Relaxed structures from a DFT study of the aqueous cleavage of the Si-N bond of Si(NHSiH3)(NH2)2-NHSiH3 (a cluster model of silicon nitride) by HF2⁻; 3 further explicit waters

They can include metastable forms and fragments. Learned potentials proposed many of the starting structures.

The reactants' complex (2 F, 19 H, 4 N, 3 O and 3 Si atoms, charge -1, singlet), relaxed in B3LYP-D4 in a continuum of water:
31
pbc="F F F"
N -1.333 -1.977 0.609
Si -0.551 -0.488 0.297
N -0.293 -0.484 -1.497
N -1.413 0.933 0.665
Si -2.696 1.199 1.793
N 0.981 -0.452 1.036
Si 1.62 0.813 2.038
F 1.037 1.705 -2.163
F 1.62 -2.21 -2.118
O 3.106 0.006 -2.019
O -0.346 3.337 -0.742
O 0.582 -3.971 -0.477
H -1.392 -2.28 1.581
H -2.217 -2.176 0.138
H -1.156 -0.617 -2.035
H 0.152 0.429 -1.812
H -1.092 1.788 0.178
H -2.866 -0.024 2.614
H -2.379 2.348 2.68
H -3.986 1.5 1.119
H 1.61 -1.236 0.858
H 1.732 2.104 1.315
H 2.971 0.386 2.476
H 0.772 1.046 3.235
H 0.4 -1.236 -1.79
H 2.614 -0.852 -2.054
H 2.394 0.688 -2.072
H -1.006 3.733 -1.329
H 0.209 2.747 -1.332
H -0.105 -3.4 -0.072
H 1.03 -3.358 -1.12

The products' complex (2 F, 19 H, 4 N, 3 O and 3 Si atoms, charge -1, singlet), relaxed in B3LYP-D4 in a continuum of water:
31
pbc="F F F"
N -1.428 0.01 -0.513
Si -0.74 1.625 -0.617
N -0.25 2.441 0.865
N -0.435 2.361 -2.171
Si 0.971 2.202 -3.144
N 0.39 -2.961 1.324
Si 0.309 -3.757 -0.216
F -2.325 2.319 -0.513
F 0.889 0.894 -0.693
O -1.828 -0.922 2.095
O 2.035 -0.651 1.263
O 0.267 0.727 3.017
H -0.858 -0.735 -0.909
H -2.377 -0.073 -0.876
H 0.723 2.745 0.88
H -0.84 3.226 1.139
H -1.184 2.938 -2.549
H 0.745 2.996 -4.385
H 2.212 2.729 -2.513
H 1.263 0.806 -3.57
H 1.651 -0.122 0.532
H 1.623 -4.399 -0.467
H -0.746 -4.803 -0.331
H 0.042 -2.73 -1.252
H -0.436 -2.423 1.616
H -1.712 -0.584 1.161
H 0.703 -3.533 2.111
H 1.512 -1.494 1.261
H 0.977 0.212 2.573
H -0.004 1.365 2.296
H -1.15 -0.409 2.586

An intermediate (2 F, 19 H, 4 N, 3 O and 3 Si atoms, charge -1, singlet), relaxed in B3LYP-D4 in a continuum of water:
31
pbc="F F F"
N -0.837 1.062 1.072
Si -0.883 0.007 -0.625
N -2.358 -0.753 -0.069
N -0.868 1.481 -1.551
Si -0.847 1.596 -3.27
N 0.632 -0.742 -0.153
Si 1.433 -1.99 -1.038
F -0.902 -0.911 -2.105
F 0.398 -0.695 2.835
O -1.453 -2.45 2.097
O 2.502 1.49 0.226
O 2.334 0.984 2.976
H -0.134 1.805 1.027
H -1.725 1.516 1.302
H -3.009 -0.214 0.499
H -2.882 -1.273 -0.77
H -0.851 2.372 -1.06
H -0.824 3.047 -3.607
H -2.044 1.01 -3.929
H 0.349 0.978 -3.901
H 0.781 -0.803 0.86
H 0.632 -3.224 -1.263
H 2.627 -2.392 -0.244
H 1.908 -1.512 -2.36
H -0.559 0.461 1.872
H -1.803 -1.957 1.315
H -0.744 -1.849 2.437
H 1.903 0.771 -0.074
H 2.516 1.364 1.203
H 3.106 0.525 3.338
H 1.6 0.298 2.961

An intermediate (2 F, 19 H, 4 N, 3 O and 3 Si atoms, charge -1, singlet), relaxed in B3LYP-D4 in a continuum of water:
31
pbc="F F F"
N -0.203 1.709 0.632
Si -0.456 0.658 -1.008
N 0.121 1.975 -1.933
N -2.08 0.272 -0.554
Si -3.161 -0.773 -1.404
N 0.831 -0.49 -0.367
Si 1.593 -1.665 -1.47
F -0.623 -0.313 -2.433
F 0.027 -1.847 1.805
O -1.315 0.081 2.832
O 2.542 1.033 0.903
O 2.363 -0.903 2.753
H 0.814 1.836 0.799
H -0.642 2.632 0.584
H 0.192 1.93 -2.945
H 0.379 2.883 -1.562
H -2.445 0.648 0.319
H -4.422 -0.821 -0.616
H -2.659 -2.166 -1.535
H -3.502 -0.293 -2.768
H 0.447 -1.03 0.461
H 0.639 -2.73 -1.838
H 2.72 -2.264 -0.714
H 2.122 -0.963 -2.656
H -0.585 1.235 1.47
H -0.918 0.266 3.695
H -0.807 -0.707 2.474
H 1.628 0.127 0.107
H 3.374 1.161 0.425
H 1.514 -1.31 2.457
H 2.512 -0.17 2.087

An intermediate (2 F, 19 H, 4 N, 3 O and 3 Si atoms, charge -1, singlet), relaxed in B3LYP-D4 in a continuum of water:
31
pbc="F F F"
N 0.797 0.906 -1.186
Si 1.028 -0.332 0.036
N 1.625 0.144 1.606
N 0.511 -1.952 -0.33
Si 1.499 -3.202 -0.989
N -0.895 0.115 0.651
Si -1.654 -0.575 2.109
F -1.01 2.824 0.393
F 2.618 -0.698 -0.526
O -1.252 0.171 -2.886
O -2.69 2.278 -1.568
O 1.279 3.024 1.686
H 1.647 1.166 -1.685
H 0.322 1.758 -0.88
H 1.515 2.066 1.677
H 2.585 -0.128 1.811
H -0.461 -2.217 -0.19
H 2.043 -2.895 -2.339
H 2.651 -3.57 -0.123
H 0.636 -4.408 -1.122
H -0.953 1.164 0.682
H -1.645 -2.048 1.987
H -0.86 -0.141 3.278
H -3.043 -0.077 2.224
H 1.063 0.024 2.445
H -1.525 -0.72 -2.623
H -0.45 0.372 -2.313
H -2.063 2.51 -0.834
H -2.256 1.533 -2.034
H -1.472 -0.124 -0.165
H 0.41 3.037 1.208

An intermediate (2 F, 19 H, 4 N, 3 O and 3 Si atoms, charge -1, singlet), relaxed in B3LYP-D4 in a continuum of water:
31
pbc="F F F"
N -1.274 1.236 0.295
Si 0.467 1.063 -0.549
N 0.808 2.706 -0.226
N 0.922 -0.13 0.804
Si 2.657 -0.478 1.102
N -0.237 0.333 -1.949
Si 0.611 -0.351 -3.289
F 2.046 0.838 -1.231
F -0.267 0.854 2.918
O -0.43 -2.556 0.195
O -2.258 -0.892 3.03
O -2.572 -1.201 0.382
H -1.159 1.444 1.3
H -1.834 1.985 -0.122
H 0.159 3.363 0.194
H 1.684 3.139 -0.501
H 0.438 -1.043 0.602
H 2.703 -1.211 2.39
H 3.395 0.792 1.232
H 3.186 -1.339 0.029
H -1.247 0.211 -1.972
H 1.419 0.638 -4.049
H 1.514 -1.469 -2.909
H -0.418 -0.899 -4.214
H 0.48 0.22 1.717
H -0.243 -2.729 -0.739
H -1.347 -2.072 0.209
H -2.44 -1.038 2.057
H -1.514 -0.238 3.037
H -3.404 -1.525 0.01
H -1.848 0.351 0.248

An intermediate (2 F, 19 H, 4 N, 3 O and 3 Si atoms, charge -1, singlet), relaxed in B3LYP-D4 in a continuum of water:
31
pbc="F F F"
N 0.944 -1.136 0.695
Si 0.967 0.471 -0.009
N 1.417 0.635 -1.688
N -0.985 0.091 -0.584
Si -1.934 1.18 -1.629
N 0.401 1.807 0.949
Si 1.384 2.86 1.897
F 2.585 0.759 0.519
F -0.905 -2.529 -1.326
O -0.936 -1.308 2.706
O 1.242 -2.042 -2.775
O -2.36 -2.944 0.831
H 1.859 -1.475 0.991
H 0.493 -1.863 0.135
H 2.331 1.053 -1.855
H 0.761 0.996 -2.376
H -1.484 -0.027 0.306
H -1.245 1.27 -2.934
H -2.005 2.506 -0.98
H -3.295 0.624 -1.811
H -0.595 2.007 1
H 0.474 3.866 2.509
H 2.399 3.601 1.102
H 2.104 2.181 3.007
H -0.983 -0.879 -0.988
H -0.18 -1.217 2.05
H -0.576 -1.835 3.434
H 0.431 -2.306 -2.268
H 1.416 -1.131 -2.437
H -1.811 -2.812 0.014
H -1.914 -2.402 1.516
